Relaxed structures: C2/m TaSb2(20-1) on Fm-3m Au(100)

4 cells of TaSb2(20-1) on 12 of Au(100), with [1-32] along [011]; the film is strained by −0.3% and −4.2% in the plane and +1.8% along its normal. The learned potential PET-MAD placed the film on the substrate, for up to three pairs of terminations. DFT then relaxed up to 6 Å on each side of the interface, with the rest of the substrate held and the rest of the film rigid, and the same atoms of each slab alone.

The interface (72 Au, 48 Sb and 24 Ta atoms), relaxed in r2SCAN+rVV10:
144
Lattice="8.722 0 0 0 11.6294 0 0 0 40.32" pbc="T T F"
Au 1.456 1.448 7.159
Au 4.364 1.448 7.159
Au 7.271 1.448 7.159
Au 1.456 4.355 7.159
Au 4.364 4.355 7.159
Au 7.271 4.355 7.159
Au 1.456 7.262 7.159
Au 4.364 7.262 7.159
Au 7.271 7.262 7.159
Au 1.456 10.17 7.159
Au 4.364 10.17 7.159
Au 7.271 10.17 7.159
Au 0.001 2.9 9.196
Au 2.908 2.9 9.196
Au 5.816 2.9 9.196
Au 0.001 5.807 9.196
Au 2.908 5.807 9.196
Au 5.816 5.807 9.196
Au 0.001 8.715 9.196
Au 2.908 8.715 9.196
Au 5.816 8.715 9.196
Au 0.001 11.622 9.196
Au 2.908 11.622 9.196
Au 5.816 11.622 9.196
Au 1.46 1.457 11.264
Au 4.368 1.457 11.264
Au 7.275 1.457 11.264
Au 1.46 4.364 11.264
Au 4.368 4.364 11.264
Au 7.275 4.364 11.264
Au 1.46 7.271 11.264
Au 4.368 7.271 11.264
Au 7.275 7.271 11.264
Au 1.46 10.179 11.264
Au 4.368 10.179 11.264
Au 7.275 10.179 11.264
Au 2.904 0.004 13.29
Au 5.809 0.006 13.28
Au 0.01 2.928 13.315
Au 2.906 2.934 13.306
Au 5.82 2.926 13.302
Au 0.009 5.816 13.314
Au 2.927 5.809 13.311
Au 5.832 5.804 13.329
Au 0.013 8.696 13.29
Au 2.915 8.695 13.317
Au 5.813 8.705 13.293
Au 0.004 11.628 13.284
Au 7.23 1.426 15.309
Au 1.462 1.476 15.329
Au 4.351 1.468 15.334
Au 1.416 10.125 15.327
Au 4.376 10.195 15.313
Au 7.267 10.16 15.295
Au 1.5 4.358 15.412
Au 4.343 4.355 15.419
Au 7.293 4.38 15.383
Au 4.392 7.217 15.375
Au 1.456 7.259 15.389
Au 7.326 7.263 15.398
Au 2.869 11.612 17.25
Au 5.791 2.836 17.332
Au 8.684 2.826 17.335
Au 2.936 8.733 17.343
Au 5.866 8.755 17.267
Au 8.633 11.586 17.288
Au 0.126 5.815 17.456
Au 2.894 5.829 17.503
Au 5.856 5.769 17.487
Au 3.024 2.885 17.694
Au 8.636 8.752 17.735
Au 5.778 11.621 17.707
Sb 3.209 0.286 19.812
Sb 1.011 3.171 19.761
Sb 7.534 6.082 19.778
Sb 1.977 8.535 19.846
Sb 5.398 9.02 19.818
Sb 6.322 2.729 19.916
Sb 4.184 5.617 19.869
Sb 8.5 11.465 19.915
Ta 5.833 0.056 20.723
Ta 3.635 2.953 20.71
Ta 1.476 5.838 20.683
Ta 8.04 8.761 20.716
Ta 1.478 1.238 21.879
Ta 8.02 4.151 21.867
Ta 5.841 7.048 21.87
Ta 3.66 9.946 21.877
Sb 7.515 1.451 22.483
Sb 5.327 4.353 22.476
Sb 3.141 7.248 22.456
Sb 0.974 10.161 22.476
Sb 4.16 1.025 22.846
Sb 1.983 3.938 22.833
Sb 8.532 6.84 22.829
Sb 6.347 9.746 22.843
Sb 1.612 1.352 24.846
Sb 8.153 4.26 24.846
Sb 5.973 7.167 24.846
Sb 3.792 10.074 24.846
Sb 6.977 0.919 25.166
Sb 4.796 3.827 25.166
Sb 2.616 6.734 25.166
Sb 0.435 9.642 25.166
Ta 4.275 1.124 25.816
Ta 2.094 4.032 25.816
Ta 8.636 6.939 25.816
Ta 6.455 9.846 25.816
Ta 8.649 2.317 27.006
Ta 6.469 5.224 27.006
Ta 4.288 8.131 27.006
Ta 2.108 11.039 27.006
Sb 5.952 2.512 27.656
Sb 3.771 5.419 27.656
Sb 1.59 8.327 27.656
Sb 8.132 11.234 27.656
Sb 2.588 2.087 27.981
Sb 0.407 4.994 27.981
Sb 6.949 7.901 27.981
Sb 4.768 10.809 27.981
Sb 0.039 2.414 29.927
Sb 6.581 5.321 29.927
Sb 4.4 8.229 29.927
Sb 2.22 11.136 29.927
Sb 5.409 1.994 30.354
Sb 3.228 4.902 30.354
Sb 1.048 7.809 30.354
Sb 7.589 10.716 30.354
Ta 2.701 2.198 30.904
Ta 0.521 5.105 30.904
Ta 7.062 8.013 30.904
Ta 4.882 10.92 30.904
Ta 0.598 0.514 32.024
Ta 7.139 3.422 32.024
Ta 4.959 6.329 32.024
Ta 2.778 9.236 32.024
Sb 6.578 0.664 32.916
Sb 4.397 3.572 32.916
Sb 2.217 6.479 32.916
Sb 0.036 9.386 32.916
Sb 3.19 0.258 33.157
Sb 1.01 3.165 33.157
Sb 7.551 6.072 33.157
Sb 5.371 8.98 33.157

The strained slab of C2/m TaSb2(20-1) alone (48 Sb and 24 Ta atoms), relaxed in r2SCAN+rVV10:
72
Lattice="8.722 0 0 0 11.6294 0 0 0 26.88" pbc="T T F"
Sb 3.105 0.172 6.749
Sb 0.925 3.08 6.749
Sb 7.466 5.987 6.749
Sb 5.286 8.894 6.749
Sb 6.28 2.703 6.813
Sb 4.1 5.611 6.813
Sb 1.92 8.518 6.813
Sb 8.461 11.425 6.813
Ta 3.585 2.878 7.769
Ta 1.405 5.786 7.769
Ta 7.946 8.693 7.769
Ta 5.765 11.601 7.769
Ta 1.466 1.195 8.916
Ta 8.008 4.102 8.916
Ta 5.827 7.009 8.916
Ta 3.647 9.917 8.916
Sb 7.474 1.398 9.457
Sb 5.294 4.305 9.457
Sb 3.113 7.213 9.457
Sb 0.933 10.12 9.457
Sb 4.135 0.986 9.882
Sb 1.955 3.893 9.882
Sb 8.496 6.801 9.882
Sb 6.316 9.708 9.882
Sb 1.595 1.32 11.874
Sb 8.137 4.227 11.874
Sb 5.956 7.135 11.874
Sb 3.776 10.042 11.874
Sb 6.96 0.887 12.194
Sb 4.779 3.795 12.194
Sb 2.599 6.702 12.194
Sb 0.418 9.609 12.194
Ta 4.258 1.092 12.844
Ta 2.077 3.999 12.844
Ta 8.619 6.907 12.844
Ta 6.438 9.814 12.844
Ta 8.633 2.284 14.034
Ta 6.452 5.192 14.034
Ta 4.272 8.099 14.034
Ta 2.091 11.006 14.034
Sb 5.935 2.48 14.685
Sb 3.754 5.387 14.685
Sb 1.574 8.294 14.685
Sb 8.115 11.202 14.685
Sb 2.571 2.054 15.009
Sb 0.391 4.962 15.009
Sb 6.932 7.869 15.009
Sb 4.752 10.776 15.009
Sb 0.022 2.382 16.956
Sb 6.564 5.289 16.956
Sb 4.383 8.196 16.956
Sb 2.203 11.104 16.956
Sb 5.392 1.962 17.382
Sb 3.211 4.869 17.382
Sb 1.031 7.777 17.382
Sb 7.572 10.684 17.382
Ta 2.685 2.166 17.932
Ta 0.504 5.073 17.932
Ta 7.046 7.981 17.932
Ta 4.865 10.888 17.932
Ta 0.581 0.482 19.052
Ta 7.122 3.389 19.052
Ta 4.942 6.297 19.052
Ta 2.761 9.204 19.052
Sb 6.561 0.632 19.945
Sb 4.38 3.539 19.945
Sb 2.2 6.447 19.945
Sb 0.019 9.354 19.945
Sb 3.174 0.225 20.186
Sb 0.993 3.133 20.186
Sb 7.535 6.04 20.186
Sb 5.354 8.947 20.186
